Relaxed surfaces of Y2B4C (Immm)

Miller indices refer to the conventional cell with roughly a = 3.3 Å, b = 6.6 Å, c = 7.5 Å. A slab's termination, or an adsorbate's site, needn't be the most stable one. Unless it was free, the lattice is the bulk crystal's, which may come from another functional.

A (112) slab (16 B, 4 C and 8 Y atoms), relaxed in RPBE:
28
Lattice="5.3015 0 0 2.1994 6.7089 0 0 0 23.3513" pbc="T T F"
B 5.989 4.294 7.92
B 2.515 0.435 8.108
Y 5.078 1.389 8.064
C 1.516 3.149 8.097
Y 3.315 4.756 8.271
B 5.807 5.901 8.404
B 2.468 2.074 8.633
B 6.974 6.326 9.993
B 3.561 2.521 10.15
Y 6.075 3.546 10.471
C 2.567 5.233 10.478
Y 2.133 0.182 10.634
B 4.678 1.264 10.777
B 3.514 4.184 11.016
B 5.74 1.673 12.335
B 4.576 4.593 12.574
Y 7.12 5.675 12.717
C 1.385 0.624 12.874
Y 3.178 2.311 12.88
B 5.692 3.336 13.201
B 4.479 6.24 13.358
B 1.484 3.783 14.718
B 5.645 6.665 14.947
Y 0.637 1.101 15.08
B 6.738 5.422 15.243
C 2.436 2.708 15.254
Y 4.175 4.468 15.287
B 3.265 1.563 15.431

A (112) slab with O added as an adsorbate (16 B, 4 C, 1 O and 8 Y atoms), relaxed in RPBE with the first 14 atoms held:
29
Lattice="5.3015 0 0 2.1994 6.7089 0 0 0 23.3513" pbc="T T F"
B 5.989 4.294 6.67
Y 5.078 1.389 6.814
C 1.516 3.149 6.847
B 2.515 0.435 6.858
Y 3.315 4.756 7.021
B 5.807 5.901 7.154
B 2.468 2.074 7.383
B 6.974 6.326 8.743
B 3.561 2.521 8.9
Y 6.075 3.546 9.221
C 2.567 5.233 9.228
Y 2.133 0.182 9.384
B 4.678 1.264 9.527
B 3.514 4.184 9.766
B 5.753 1.687 11.086
B 4.585 4.606 11.326
Y 7.121 5.69 11.445
C 1.379 0.639 11.647
Y 3.178 2.304 11.641
B 5.713 3.353 11.95
B 4.536 6.271 12.118
B 1.486 3.776 13.429
B 5.677 6.693 13.558
Y 0.663 1.1 13.884
C 2.447 2.715 14.011
Y 4.167 4.514 14.082
B 6.793 5.45 14.117
B 3.265 1.56 14.157
O 2.572 5.801 14.994
